Relaxed structures from a DFT study of Ca on Zn's site at the prismatic stacking fault on (11-20) in ZnO (P63mc)

They can include metastable forms and reference structures, such as a clean host or a free molecule. Learned potentials proposed many of the starting structures, and made any amorphous part.

A guest at one site (CaO120Zn119), relaxed in r2SCAN:
240
Lattice="10.4233 0 0 0 11.2085 0 -2.6058 0 24.4823" pbc="T T T"
Zn 0.001 0.931 0.688
O 3.237 0.929 0.678
Zn 5.213 0.93 0.695
O 8.448 0.931 0.692
O 0.63 4.671 0.693
Zn 2.607 4.672 0.689
O 5.843 4.672 0.698
Zn 7.819 4.671 0.695
Zn 0.002 6.538 0.693
O 3.236 6.537 0.69
Zn 5.214 6.538 0.696
O 8.448 6.537 0.694
O 0.63 10.273 0.694
Zn 2.608 10.272 0.69
O 5.843 10.273 0.697
Zn 7.82 10.273 0.695
O 0.628 1.867 2.303
Zn 2.605 1.868 2.285
O 5.844 1.868 2.305
Zn 7.82 1.867 2.306
Zn 0.001 3.734 2.307
O 3.236 3.733 2.301
Zn 5.214 3.733 2.31
O 8.447 3.734 2.31
O 0.63 7.468 2.312
Zn 2.608 7.469 2.307
O 5.843 7.469 2.313
Zn 7.82 7.47 2.312
Zn 0.003 9.335 2.308
O 3.237 9.333 2.301
Zn 5.214 9.335 2.31
O 8.449 9.336 2.31
Zn 0 0.923 3.913
O 3.239 0.921 3.885
Zn 5.215 0.923 3.913
O 8.448 0.927 3.917
O 0.629 4.665 3.925
Zn 2.607 4.67 3.915
O 5.842 4.666 3.926
Zn 7.818 4.668 3.926
Zn 0.002 6.533 3.927
O 3.236 6.533 3.922
Zn 5.214 6.532 3.927
O 8.448 6.535 3.928
O 0.631 10.266 3.927
Zn 2.609 10.265 3.92
O 5.844 10.265 3.928
Zn 7.821 10.269 3.927
O 0.625 1.862 5.529
Zn 2.6 1.869 5.481
O 5.848 1.86 5.523
Zn 7.823 1.865 5.533
Zn -0.002 3.728 5.539
O 3.237 3.731 5.527
Zn 5.216 3.724 5.54
O 8.445 3.734 5.545
O 0.63 7.46 5.548
Zn 2.608 7.463 5.542
O 5.843 7.461 5.547
Zn 7.821 7.469 5.545
Zn 0.004 9.328 5.543
O 3.24 9.324 5.529
Zn 5.216 9.328 5.543
O 8.449 9.336 5.544
Zn 0.008 0.906 7.136
O 3.238 0.913 7.062
Zn 5.208 0.911 7.126
O 8.458 0.927 7.142
Zn 2.606 4.666 7.138
Zn 2.616 10.26 7.148
O 0.631 4.655 7.157
O 5.839 4.654 7.158
Zn 7.814 4.676 7.155
Zn 0 6.521 7.16
O 3.236 6.526 7.156
Zn 5.212 6.518 7.155
O 8.448 6.539 7.162
O 0.638 10.251 7.162
O 5.843 10.253 7.165
Zn 7.819 10.274 7.159
Zn 2.609 1.857 8.67
O 5.876 1.864 8.715
O 3.243 9.295 8.749
O 0.629 1.849 8.76
Zn 7.84 1.881 8.752
Zn 0.012 3.721 8.781
O 3.239 3.728 8.756
Zn 5.218 3.713 8.784
O 8.462 3.749 8.773
O 0.638 7.445 8.786
Zn 2.614 7.44 8.791
O 5.853 7.444 8.776
Zn 7.829 7.471 8.789
Zn 0.023 9.321 8.793
Zn 5.215 9.311 8.787
O 8.469 9.335 8.769
O 3.356 0.872 10.119
Zn 5.298 0.903 10.283
Zn 2.628 10.21 10.343
Zn -0.038 0.97 10.351
O 8.415 0.99 10.372
O 0.658 4.59 10.388
Zn 2.623 4.628 10.351
O 5.869 4.587 10.387
Zn 7.842 4.623 10.381
Zn 0.018 6.556 10.385
O 3.272 6.559 10.393
Zn 5.248 6.553 10.376
O 8.472 6.589 10.389
O 0.65 10.23 10.385
O 5.899 10.174 10.385
Zn 7.866 10.214 10.376
O 0.524 1.04 12.231
O 5.769 1.02 12.238
Zn 7.779 0.972 12.25
Ca 2.734 1.214 12.193
O 3.245 4.509 12.242
O 8.487 4.606 12.248
O 3.271 10.181 12.207
Zn 5.228 10.218 12.24
Zn 0.033 4.623 12.265
Zn 5.226 4.617 12.256
Zn 2.637 6.535 12.26
O 0.669 6.581 12.251
O 5.86 6.581 12.252
Zn 7.834 6.561 12.259
O 8.449 10.231 12.256
Zn 0.003 10.285 12.263
Zn 0.01 7.493 13.828
O 3.24 7.457 13.846
Zn 5.219 7.483 13.843
O 8.455 7.465 13.849
Zn 2.617 9.339 13.812
Zn 7.82 9.332 13.848
O 0.637 9.362 13.842
Zn -0.05 1.889 13.862
Zn 5.282 1.908 13.925
O 8.396 1.86 13.861
O 0.641 3.747 13.878
O 5.868 3.786 13.875
Zn 7.836 3.75 13.855
O 5.843 9.354 13.857
Zn 2.62 3.805 13.961
O 3.342 2.008 14.132
O 5.869 0.925 15.519
Zn 7.836 0.914 15.501
O 0.62 0.952 15.473
Zn 0.005 4.702 15.491
O 3.247 4.748 15.547
Zn 5.22 4.706 15.495
O 8.454 4.677 15.483
Zn 7.824 6.543 15.477
O 0.622 6.571 15.469
Zn 2.595 6.593 15.498
O 5.849 6.571 15.477
Zn 0.011 10.286 15.47
O 3.222 10.274 15.46
Zn 5.2 10.286 15.476
O 8.457 10.259 15.472
Zn 2.602 0.941 15.56
Zn 0.011 1.884 17.101
Zn 5.209 1.877 17.111
O 8.458 1.875 17.101
Zn 2.619 3.747 17.121
O 5.844 3.745 17.097
Zn 7.821 3.739 17.096
O 0.639 3.751 17.094
Zn -0.001 7.492 17.095
O 3.239 7.504 17.111
Zn 5.216 7.489 17.098
O 8.446 7.479 17.093
Zn 7.816 9.345 17.092
O 0.631 9.357 17.09
Zn 2.608 9.365 17.098
O 5.839 9.356 17.093
O 3.236 1.882 17.172
O 0.625 0.941 18.718
O 5.847 0.942 18.726
Zn 7.822 0.94 18.715
O -1.973 4.676 18.712
Zn 0.005 4.681 18.712
O 3.241 4.689 18.735
Zn 5.217 4.679 18.716
O 0.631 6.55 18.706
O 5.844 6.547 18.711
Zn 7.821 6.543 18.71
Zn 2.61 6.552 18.716
O -1.978 10.279 18.709
Zn -0.002 10.283 18.71
O 3.238 10.284 18.721
Zn 5.216 10.286 18.714
Zn 2.601 0.937 18.762
O -1.976 1.875 20.332
Zn 0 1.878 20.332
Zn 5.216 1.876 20.338
O 0.631 3.743 20.327
Zn 2.609 3.745 20.341
O 5.845 3.743 20.331
Zn 7.821 3.742 20.328
O -1.975 7.477 20.327
Zn 0.003 7.479 20.326
O 3.237 7.48 20.335
Zn 5.215 7.478 20.329
O 0.63 9.345 20.324
Zn 2.608 9.344 20.333
O 5.842 9.345 20.328
Zn 7.819 9.344 20.326
O 3.24 1.881 20.361
O 0.629 0.935 21.941
O 5.843 0.935 21.949
Zn 7.819 0.935 21.944
O -1.975 4.676 21.945
Zn 0.002 4.677 21.943
Zn 5.215 4.676 21.947
O 0.631 6.543 21.941
Zn 2.608 6.543 21.948
O 5.843 6.542 21.944
Zn 7.82 6.542 21.943
O -1.976 10.277 21.943
Zn 0.002 10.277 21.942
O 3.236 10.277 21.949
Zn 5.214 10.277 21.945
Zn 2.606 0.934 21.962
O 3.238 4.679 21.956
O -1.976 1.871 23.559
Zn 0 1.872 23.553
O 3.238 1.873 23.57
Zn 5.215 1.871 23.563
O 0.63 3.737 23.556
Zn 2.608 3.738 23.565
O 5.843 3.738 23.562
Zn 7.819 3.738 23.559
O -1.975 7.474 23.561
Zn 0.002 7.474 23.558
O 3.237 7.475 23.565
Zn 5.214 7.474 23.562
O 0.631 9.34 23.555
Zn 2.608 9.34 23.563
O 5.842 9.34 23.56
Zn 7.819 9.341 23.558

A guest at one site (CaO120Zn119), relaxed in r2SCAN:
240
Lattice="10.4233 0 0 0 11.2085 0 -2.6058 0 24.4823" pbc="T T T"
Zn 0.002 0.937 0.695
O 3.236 0.937 0.693
Zn 5.214 0.936 0.699
O 8.448 0.937 0.697
O 0.63 4.675 0.695
Zn 2.607 4.675 0.692
O 5.844 4.676 0.704
Zn 7.821 4.675 0.699
Zn 0.002 6.541 0.692
O 3.237 6.54 0.689
Zn 5.214 6.541 0.698
O 8.449 6.541 0.695
O 0.63 10.279 0.691
Zn 2.607 10.28 0.688
O 5.843 10.28 0.696
Zn 7.82 10.279 0.694
O 0.63 1.872 2.31
Zn 2.607 1.873 2.308
O 5.842 1.872 2.313
Zn 7.82 1.872 2.312
Zn 0.001 3.738 2.31
O 3.236 3.738 2.305
Zn 5.213 3.737 2.315
O 8.448 3.738 2.313
O 0.63 7.478 2.306
Zn 2.607 7.479 2.301
O 5.843 7.478 2.31
Zn 7.82 7.478 2.309
Zn 0.001 9.344 2.307
O 3.237 9.344 2.302
Zn 5.214 9.343 2.309
O 8.448 9.344 2.309
Zn 0.001 0.937 3.927
O 3.236 0.94 3.923
Zn 5.213 0.936 3.928
O 8.448 0.938 3.928
O 0.629 4.675 3.924
Zn 2.606 4.679 3.915
O 5.843 4.676 3.926
Zn 7.82 4.677 3.925
Zn 0 6.542 3.921
O 3.236 6.543 3.913
Zn 5.214 6.541 3.924
O 8.447 6.544 3.925
O 0.629 10.279 3.922
Zn 2.606 10.283 3.913
O 5.842 10.279 3.923
Zn 7.819 10.281 3.924
O 0.629 1.87 5.544
Zn 2.607 1.879 5.538
O 5.843 1.87 5.543
Zn 7.82 1.876 5.544
Zn 0 3.736 5.538
O 3.237 3.742 5.525
Zn 5.213 3.735 5.537
O 8.448 3.742 5.54
O 0.629 7.475 5.537
Zn 2.607 7.484 5.523
O 5.841 7.476 5.538
Zn 7.818 7.481 5.54
Zn 0.001 9.342 5.537
O 3.235 9.35 5.528
Zn 5.213 9.342 5.537
O 8.448 9.347 5.54
Zn 2.604 4.681 7.131
Zn -0.005 6.527 7.144
O 3.239 6.543 7.13
Zn 5.215 6.527 7.147
Zn 2.604 10.309 7.126
O 5.846 10.279 7.147
Zn 7.819 10.295 7.148
Zn 0 0.936 7.159
Zn 5.213 0.933 7.156
O 3.238 0.959 7.157
O 8.448 0.951 7.162
O 0.63 4.665 7.155
O 5.843 4.662 7.152
Zn 7.817 4.68 7.151
O 8.445 6.545 7.154
O 0.629 10.279 7.15
O 3.244 3.745 8.744
Zn 2.605 7.509 8.724
O 3.255 9.363 8.722
O 0.644 1.861 8.78
Zn 2.621 1.875 8.799
O 5.851 1.861 8.778
Zn 7.828 1.88 8.794
Zn 0.014 3.729 8.784
Zn 5.221 3.73 8.78
O 8.462 3.746 8.765
O 0.633 7.474 8.751
O 5.858 7.468 8.754
Zn 7.83 7.485 8.779
Zn 0.005 9.341 8.771
Zn 5.228 9.332 8.765
O 8.457 9.353 8.759
O 5.884 4.648 10.344
Zn 2.634 4.7 10.304
Zn 7.846 4.665 10.345
O 3.255 6.68 10.333
Zn 2.634 10.192 10.341
Zn 5.234 0.947 10.365
Zn 0.04 0.959 10.378
O 3.264 0.953 10.377
O 8.493 0.985 10.377
O 0.655 4.628 10.374
Zn 0.043 6.595 10.366
Zn 5.22 6.597 10.36
O 8.495 6.618 10.378
O 0.663 10.203 10.377
O 5.881 10.199 10.366
Zn 7.85 10.233 10.366
O 3.333 4.682 12.109
Zn 2.637 0.843 12.249
Zn 7.849 0.948 12.239
O 5.886 0.962 12.226
O 8.412 4.62 12.237
Zn -0.038 4.653 12.227
Zn 5.286 4.653 12.222
O 0.669 6.597 12.242
Zn 2.649 6.606 12.209
O 5.875 6.628 12.23
Zn 7.84 6.597 12.242
O 3.275 10.104 12.203
Zn 0.029 10.216 12.247
Zn 5.245 10.207 12.234
O 8.485 10.197 12.238
O 0.666 0.977 12.256
Zn 5.273 1.811 13.845
Zn -0.049 1.851 13.834
O 0.444 3.745 13.85
Zn 7.795 3.725 13.842
Zn 0.023 7.473 13.842
Zn 5.215 7.476 13.84
Zn 2.626 9.303 13.844
Zn 7.828 9.328 13.84
O 3.322 1.613 13.856
O 8.401 1.845 13.857
Ca 2.65 3.693 13.881
O 5.78 3.736 13.866
O 3.238 7.428 13.865
O 8.47 7.463 13.852
O 0.649 9.344 13.856
O 5.852 9.347 13.855
Zn 2.608 0.846 15.502
O 0.629 0.94 15.462
O 5.854 0.92 15.503
Zn 7.823 0.908 15.495
Zn -0.063 4.69 15.49
Zn 5.263 4.706 15.531
O 8.386 4.664 15.481
O 0.627 6.54 15.478
Zn 2.608 6.57 15.532
O 5.856 6.576 15.475
Zn 7.825 6.55 15.475
O 3.241 10.201 15.489
Zn 0.005 10.276 15.471
Zn 5.215 10.266 15.481
O 8.454 10.255 15.469
O 3.312 4.764 15.675
Zn 0.015 1.871 17.087
O 3.22 1.864 17.084
Zn 5.203 1.867 17.098
O 8.461 1.859 17.095
O 0.627 3.746 17.086
O 5.853 3.723 17.127
Zn 7.824 3.721 17.114
Zn 0.007 7.476 17.099
O 3.242 7.494 17.143
Zn 5.215 7.48 17.103
O 8.455 7.47 17.097
O 0.624 9.348 17.095
Zn 2.6 9.341 17.13
O 5.851 9.344 17.102
Zn 7.826 9.336 17.095
Zn 2.609 3.746 17.173
O 0.632 0.94 18.709
Zn 2.609 0.942 18.722
O 5.839 0.938 18.717
Zn 7.817 0.934 18.712
O -1.969 4.67 18.719
Zn 0.007 4.672 18.717
Zn 5.215 4.67 18.731
O 0.635 6.539 18.714
Zn 2.614 6.534 18.737
O 5.845 6.537 18.715
Zn 7.822 6.535 18.712
O -1.976 10.277 18.711
Zn -0.001 10.282 18.713
O 3.24 10.289 18.728
Zn 5.218 10.278 18.715
O 3.24 4.672 18.782
O -1.977 1.868 20.328
Zn 0 1.868 20.328
O 3.238 1.869 20.339
Zn 5.217 1.871 20.335
O 0.626 3.735 20.334
O 5.848 3.736 20.345
Zn 7.823 3.736 20.335
O -1.973 7.474 20.327
Zn 0.004 7.476 20.328
O 3.24 7.481 20.346
Zn 5.217 7.474 20.331
O 0.631 9.344 20.325
Zn 2.61 9.345 20.337
O 5.844 9.342 20.331
Zn 7.821 9.341 20.327
Zn 2.602 3.73 20.376
O 0.631 0.935 21.944
O 5.843 0.934 21.95
Zn 7.82 0.934 21.946
O -1.975 4.675 21.949
Zn 0.001 4.675 21.949
O 0.632 6.541 21.943
O 5.844 6.541 21.948
Zn 7.821 6.541 21.944
O -1.974 10.277 21.943
Zn 0.002 10.277 21.942
Zn 5.215 10.276 21.946
Zn 2.608 0.933 21.953
O 3.24 4.678 21.974
Zn 5.216 4.675 21.955
Zn 2.609 6.542 21.956
O 3.238 10.278 21.952
O -1.975 1.871 23.56
Zn 0.002 1.871 23.559
O 3.237 1.871 23.566
Zn 5.214 1.871 23.564
O 0.63 3.737 23.561
Zn 2.607 3.736 23.579
O 5.844 3.737 23.568
Zn 7.82 3.737 23.563
O -1.974 7.477 23.559
Zn 0.002 7.477 23.558
O 3.238 7.479 23.569
Zn 5.215 7.477 23.562
O 0.631 9.343 23.557
Zn 2.608 9.343 23.565
O 5.844 9.343 23.562
Zn 7.82 9.343 23.559

A guest at one site (CaO120Zn119), relaxed in r2SCAN:
240
Lattice="10.4233 0 0 0 11.2085 0 -2.6058 0 24.4823" pbc="T T T"
Zn 0.001 0.933 0.698
O 3.235 0.933 0.696
Zn 5.212 0.932 0.713
O 8.448 0.933 0.703
O 0.63 4.672 0.697
Zn 2.607 4.672 0.695
O 5.843 4.674 0.705
Zn 7.82 4.672 0.699
Zn 0.002 6.538 0.695
O 3.236 6.538 0.693
Zn 5.213 6.538 0.701
O 8.448 6.538 0.697
O 0.63 10.275 0.696
Zn 2.607 10.275 0.694
O 5.842 10.275 0.701
Zn 7.819 10.275 0.699
O 0.63 1.869 2.313
Zn 2.606 1.87 2.309
O 5.843 1.87 2.322
Zn 7.82 1.87 2.316
Zn 0.002 3.736 2.311
O 3.236 3.736 2.309
Zn 5.213 3.735 2.317
O 8.448 3.736 2.314
O 0.63 7.473 2.311
Zn 2.607 7.474 2.308
O 5.843 7.473 2.315
Zn 7.82 7.474 2.312
Zn 0.001 9.34 2.311
O 3.236 9.34 2.309
Zn 5.213 9.338 2.315
O 8.448 9.34 2.314
Zn 0.001 0.931 3.926
O 3.236 0.933 3.921
Zn 5.213 0.93 3.932
O 8.448 0.933 3.929
O 0.63 4.67 3.927
Zn 2.607 4.673 3.923
O 5.843 4.67 3.931
Zn 7.819 4.672 3.929
Zn 0.001 6.537 3.925
O 3.236 6.539 3.921
Zn 5.214 6.536 3.927
O 8.448 6.539 3.927
O 0.63 10.273 3.927
Zn 2.607 10.276 3.924
O 5.842 10.273 3.929
Zn 7.819 10.276 3.929
O 0.63 1.866 5.542
Zn 2.606 1.873 5.531
O 5.844 1.866 5.544
Zn 7.82 1.872 5.543
Zn 0.001 3.732 5.542
O 3.237 3.738 5.537
Zn 5.214 3.731 5.544
O 8.448 3.738 5.545
O 0.63 7.47 5.542
Zn 2.607 7.477 5.534
O 5.843 7.469 5.543
Zn 7.819 7.476 5.542
Zn 0.002 9.336 5.543
O 3.236 9.342 5.539
Zn 5.214 9.335 5.543
O 8.448 9.342 5.545
O 3.239 0.94 7.14
Zn 2.606 4.679 7.145
O 3.238 6.541 7.145
Zn 2.606 10.287 7.148
Zn 0.001 0.924 7.152
Zn 5.213 0.921 7.152
O 8.45 0.94 7.157
O 0.631 4.661 7.158
O 5.844 4.66 7.159
Zn 7.819 4.679 7.156
Zn 0 6.525 7.15
Zn 5.213 6.523 7.151
O 8.449 6.542 7.156
O 0.631 10.268 7.159
O 5.844 10.267 7.157
Zn 7.819 10.285 7.155
O 0.641 1.859 8.769
Zn 2.616 1.878 8.759
O 5.857 1.858 8.764
Zn 7.832 1.877 8.781
Zn 0.012 3.727 8.786
O 3.249 3.743 8.759
Zn 5.225 3.724 8.785
O 8.46 3.744 8.772
O 0.638 7.465 8.763
Zn 2.613 7.484 8.76
O 5.856 7.46 8.761
Zn 7.83 7.48 8.779
Zn 0.011 9.332 8.784
O 3.248 9.345 8.756
Zn 5.223 9.324 8.778
O 8.46 9.347 8.768
O 3.281 0.962 10.323
Zn 2.639 4.652 10.347
Zn 5.251 0.949 10.354
Zn 0.026 0.957 10.362
O 8.482 0.981 10.367
O 0.669 4.618 10.374
O 5.877 4.613 10.375
Zn 7.845 4.639 10.37
Zn 0.026 6.576 10.363
O 3.274 6.616 10.352
Zn 5.244 6.577 10.365
O 8.481 6.599 10.374
O 0.669 10.21 10.379
Zn 2.639 10.217 10.365
O 5.874 10.195 10.377
Zn 7.844 10.227 10.373
O 0.651 1.003 12.24
Zn 2.625 1.005 12.165
O 5.893 0.975 12.219
Zn 7.856 0.957 12.236
Zn 0.033 4.644 12.244
O 8.488 4.613 12.237
O 3.275 4.653 12.209
Zn 5.24 4.652 12.245
O 0.658 6.609 12.235
Zn 2.627 6.587 12.214
O 5.885 6.607 12.231
Zn 7.853 6.576 12.246
O 3.251 10.222 12.245
Zn 5.225 10.239 12.246
O 8.497 10.208 12.237
Zn 0.044 10.239 12.252
O 3.313 1.968 13.654
Zn -0.048 1.885 13.823
Zn 5.265 1.908 13.784
O 0.634 3.743 13.847
Zn 2.614 3.779 13.793
Zn 7.834 3.751 13.838
O 3.25 7.414 13.835
Zn 0.015 7.478 13.841
Zn 5.223 7.471 13.832
Zn 2.619 9.274 13.818
O 5.863 9.335 13.827
Zn 7.832 9.321 13.819
O 8.399 1.863 13.85
O 5.863 3.779 13.851
O 8.463 7.456 13.854
O 0.637 9.352 13.864
O 0.458 0.946 15.468
Ca 2.671 0.93 15.47
O 5.753 0.945 15.47
Zn 7.768 0.926 15.473
O 3.222 4.64 15.472
Zn 0.012 4.679 15.473
Zn 5.201 4.683 15.474
O 8.46 4.668 15.469
O 0.638 6.546 15.467
Zn 2.615 6.519 15.472
Zn 7.815 6.53 15.472
O 5.839 6.55 15.469
O 3.307 10.047 15.47
Zn 5.259 10.224 15.474
Zn -0.062 10.272 15.473
O 8.385 10.261 15.468
Zn -0.06 1.881 17.103
Zn 5.258 1.903 17.145
O 8.384 1.868 17.094
O 0.623 3.738 17.094
Zn 2.607 3.783 17.144
O 5.852 3.775 17.093
Zn 7.823 3.757 17.091
O 3.237 7.415 17.11
Zn 0.004 7.469 17.086
Zn 5.213 7.463 17.098
O 8.451 7.461 17.088
O 0.623 9.344 17.08
Zn 2.606 9.273 17.109
O 5.851 9.327 17.118
Zn 7.823 9.326 17.107
O 3.303 1.972 17.285
O 0.622 0.944 18.706
O 5.851 0.923 18.741
Zn 7.823 0.924 18.73
O -1.972 4.671 18.717
Zn 0.004 4.674 18.717
Zn 5.213 4.68 18.723
O 0.621 6.545 18.714
Zn 2.597 6.547 18.748
O 5.848 6.544 18.72
Zn 7.824 6.539 18.714
O -1.965 10.27 18.713
Zn 0.012 10.278 18.706
O 3.217 10.276 18.704
Zn 5.2 10.275 18.714
Zn 2.605 0.949 18.782
O 3.239 4.698 18.76
O -1.972 1.87 20.336
Zn 0.004 1.871 20.335
Zn 5.212 1.868 20.347
O 0.633 3.737 20.331
O 5.843 3.735 20.333
Zn 7.82 3.735 20.33
O -1.978 7.477 20.33
Zn -0.003 7.48 20.332
O 3.238 7.489 20.348
Zn 5.216 7.477 20.333
O 0.63 9.346 20.327
O 5.837 9.346 20.333
Zn 7.815 9.343 20.329
Zn 2.607 9.352 20.338
O 3.237 1.871 20.394
Zn 2.612 3.735 20.353
O -1.975 4.672 21.946
Zn 0.002 4.673 21.946
Zn 5.215 4.672 21.949
O 0.63 6.541 21.944
O 5.842 6.539 21.949
Zn 7.819 6.539 21.945
O -1.978 10.275 21.946
Zn -0.002 10.274 21.946
O 0.625 0.933 21.952
Zn 2.601 0.929 21.99
O 5.846 0.934 21.961
Zn 7.821 0.935 21.952
O 3.238 4.679 21.964
Zn 2.608 6.543 21.955
O 3.237 10.276 21.957
Zn 5.215 10.278 21.952
O -1.976 1.871 23.567
Zn -0.001 1.872 23.567
O 3.238 1.874 23.59
Zn 5.215 1.871 23.572
O 0.63 3.737 23.562
Zn 2.608 3.739 23.573
O 5.843 3.738 23.566
Zn 7.82 3.738 23.562
O -1.976 7.473 23.562
Zn 0.001 7.473 23.561
O 3.237 7.475 23.571
Zn 5.214 7.473 23.564
O 0.629 9.34 23.561
Zn 2.607 9.338 23.57
O 5.842 9.34 23.566
Zn 7.818 9.34 23.563

A guest at one site (CaO120Zn119), relaxed in r2SCAN:
240
Lattice="10.4233 0 0 0 11.2085 0 -2.6058 0 24.4823" pbc="T T T"
O 0.632 4.671 0.622
Zn 0.001 0.943 0.677
O 3.232 0.936 0.683
Zn 5.209 0.935 0.687
O 8.448 0.937 0.687
Zn 2.606 4.668 0.671
O 5.846 4.67 0.68
Zn 7.822 4.67 0.68
Zn 0.006 6.535 0.663
O 3.237 6.534 0.683
Zn 5.214 6.535 0.686
O 8.45 6.537 0.683
O 0.632 10.289 0.668
Zn 2.61 10.277 0.683
O 5.839 10.277 0.685
Zn 7.815 10.279 0.683
Zn 0 3.749 2.233
O 0.612 1.867 2.312
Zn 2.594 1.864 2.302
O 5.852 1.861 2.303
Zn 7.83 1.867 2.309
O 3.246 3.721 2.276
Zn 5.217 3.723 2.287
O 8.44 3.742 2.309
O 0.633 7.497 2.257
Zn 2.607 7.478 2.295
O 5.846 7.471 2.3
Zn 7.822 7.471 2.298
Zn -0.009 9.345 2.268
O 3.243 9.342 2.295
Zn 5.218 9.338 2.302
O 8.439 9.343 2.301
O 0.699 4.772 3.73
Zn 0 0.863 3.905
O 3.245 0.915 3.898
Zn 5.216 0.917 3.907
O 8.441 0.932 3.934
Zn 2.653 4.699 3.873
O 5.779 4.668 3.921
Zn 7.757 4.677 3.912
O 8.441 6.533 3.921
Zn 0.001 6.582 3.873
O 3.246 6.571 3.923
Zn 5.218 6.557 3.925
O 0.631 10.213 3.905
Zn 2.607 10.259 3.918
O 5.845 10.261 3.927
Zn 7.821 10.265 3.928
O 0.699 1.636 5.547
Zn 2.653 1.805 5.547
O 5.779 1.853 5.548
Zn 7.757 1.851 5.547
Ca 0.062 3.729 5.544
O 3.147 3.736 5.548
Zn 5.165 3.73 5.547
O 8.272 3.738 5.547
O 0.615 7.44 5.548
Zn 2.596 7.474 5.547
O 5.854 7.471 5.548
Zn 7.832 7.469 5.547
Zn 0.01 9.32 5.546
O 3.232 9.343 5.548
Zn 5.21 9.334 5.547
O 8.454 9.339 5.547
Zn -0.001 0.849 7.182
O 3.247 0.918 7.194
Zn 5.216 0.906 7.181
O 8.442 0.936 7.158
Zn 2.652 4.708 7.217
O 5.78 4.662 7.173
Zn 7.756 4.687 7.177
Zn 5.217 6.549 7.165
O 8.443 6.539 7.173
Zn 0.001 6.572 7.216
O 3.248 6.577 7.171
O 0.633 10.201 7.189
Zn 2.606 10.265 7.173
O 5.847 10.252 7.168
Zn 7.821 10.272 7.162
O 0.699 4.763 7.359
O 0.626 1.854 8.771
Zn 2.605 1.871 8.798
O 5.864 1.852 8.784
Zn 7.839 1.874 8.791
O 3.258 3.727 8.811
Zn 5.227 3.714 8.816
O 8.451 3.749 8.777
O 0.647 7.482 8.833
Zn 2.619 7.483 8.812
O 5.859 7.461 8.791
Zn 7.834 7.478 8.807
Zn 0.002 9.33 8.836
O 3.255 9.348 8.795
Zn 5.229 9.328 8.803
O 8.452 9.35 8.789
Zn 0.007 3.732 8.862
Zn 0.032 0.978 10.392
O 3.269 0.998 10.396
Zn 5.238 0.97 10.386
O 8.485 1 10.391
Zn 2.636 4.621 10.405
O 5.884 4.607 10.4
Zn 7.853 4.632 10.392
Zn 0.04 6.553 10.408
O 3.272 6.584 10.396
Zn 5.241 6.564 10.385
O 8.491 6.59 10.395
O 0.67 10.232 10.406
Zn 2.64 10.245 10.388
O 5.876 10.219 10.394
Zn 7.844 10.249 10.387
O 0.67 4.587 10.456
O 0.666 1.006 12.261
Zn 2.635 0.972 12.265
O 5.878 0.999 12.254
Zn 7.847 0.974 12.261
Zn 0.025 4.641 12.306
O 3.28 4.611 12.27
Zn 5.248 4.639 12.269
O 8.479 4.613 12.264
O 0.671 6.599 12.276
Zn 2.64 6.568 12.268
O 5.879 6.601 12.254
Zn 7.849 6.574 12.262
O 3.272 10.22 12.259
Zn 5.242 10.246 12.264
O 8.484 10.222 12.255
Zn 0.031 10.253 12.271
Zn 5.223 1.879 13.848
Zn 5.225 7.485 13.846
Zn 2.619 9.333 13.848
Zn 7.829 9.335 13.845
Zn 0.011 1.88 13.857
O 3.249 1.859 13.866
O 8.459 1.861 13.863
O 0.647 3.742 13.891
Zn 2.621 3.726 13.858
O 5.854 3.745 13.869
Zn 7.827 3.726 13.854
Zn 0.011 7.491 13.857
O 3.25 7.467 13.865
O 8.459 7.469 13.861
O 0.643 9.356 13.866
O 5.854 9.352 13.861
O 0.633 0.941 15.479
Zn 2.607 0.923 15.48
O 5.843 0.942 15.473
Zn 7.818 0.923 15.476
Zn 0.001 4.688 15.493
O 3.239 4.668 15.48
Zn 5.213 4.685 15.479
O 8.45 4.668 15.474
Zn 2.608 6.531 15.478
O 5.844 6.549 15.472
Zn 7.819 6.531 15.474
O 0.633 6.551 15.479
Zn 0.001 10.288 15.482
O 3.238 10.268 15.475
Zn 5.213 10.287 15.476
O 8.449 10.269 15.471
Zn 0.002 1.874 17.092
O 3.237 1.867 17.089
Zn 5.214 1.873 17.088
O 8.448 1.867 17.085
O 0.632 3.739 17.096
Zn 2.609 3.733 17.092
O 5.842 3.739 17.088
Zn 7.818 3.733 17.084
Zn 0.002 7.48 17.094
O 3.237 7.472 17.09
Zn 5.214 7.478 17.088
O 8.448 7.473 17.084
O 0.631 9.345 17.09
Zn 2.608 9.338 17.09
O 5.842 9.345 17.087
Zn 7.819 9.338 17.086
O 0.631 0.935 18.705
Zn 2.607 0.933 18.705
O 5.841 0.936 18.703
Zn 7.819 0.933 18.7
O -1.975 4.673 18.695
Zn 0.002 4.675 18.708
O 3.236 4.672 18.706
Zn 5.213 4.674 18.703
O 0.631 6.541 18.706
Zn 2.608 6.538 18.705
O 5.841 6.54 18.703
Zn 7.819 6.538 18.699
O -1.975 10.276 18.7
Zn 0.002 10.278 18.706
O 3.236 10.275 18.705
Zn 5.213 10.278 18.704
O -1.976 1.869 20.314
Zn 0.001 1.87 20.32
O 3.236 1.868 20.321
Zn 5.213 1.869 20.319
O 0.631 3.735 20.318
Zn 2.608 3.735 20.319
O 5.84 3.736 20.317
Zn 7.817 3.734 20.303
O -1.975 7.476 20.311
Zn 0.002 7.476 20.321
O 3.236 7.474 20.32
Zn 5.213 7.475 20.318
O 0.631 9.341 20.319
Zn 2.608 9.341 20.32
O 5.841 9.341 20.319
Zn 7.819 9.341 20.314
O 0.63 0.932 21.933
Zn 2.607 0.933 21.936
O 5.841 0.933 21.935
Zn 7.818 0.931 21.928
O -1.974 4.676 21.909
Zn 0.003 4.673 21.93
O 3.236 4.673 21.933
Zn 5.211 4.673 21.93
O 0.631 6.539 21.934
Zn 2.608 6.54 21.936
O 5.842 6.539 21.934
Zn 7.819 6.541 21.925
O -1.975 10.276 21.927
Zn 0.002 10.275 21.935
O 3.236 10.275 21.937
Zn 5.213 10.275 21.935
O -1.975 1.868 23.541
Zn 0.003 1.87 23.548
O 0.634 3.734 23.539
Zn 2.61 3.735 23.547
O 5.837 3.733 23.545
Zn 7.813 3.73 23.508
O -1.974 7.48 23.535
Zn 7.819 9.343 23.542
O 3.234 1.867 23.552
Zn 5.21 1.866 23.551
Zn 0.003 7.473 23.551
O 3.237 7.473 23.553
Zn 5.214 7.474 23.551
O 0.631 9.34 23.55
Zn 2.608 9.339 23.552
O 5.841 9.342 23.552
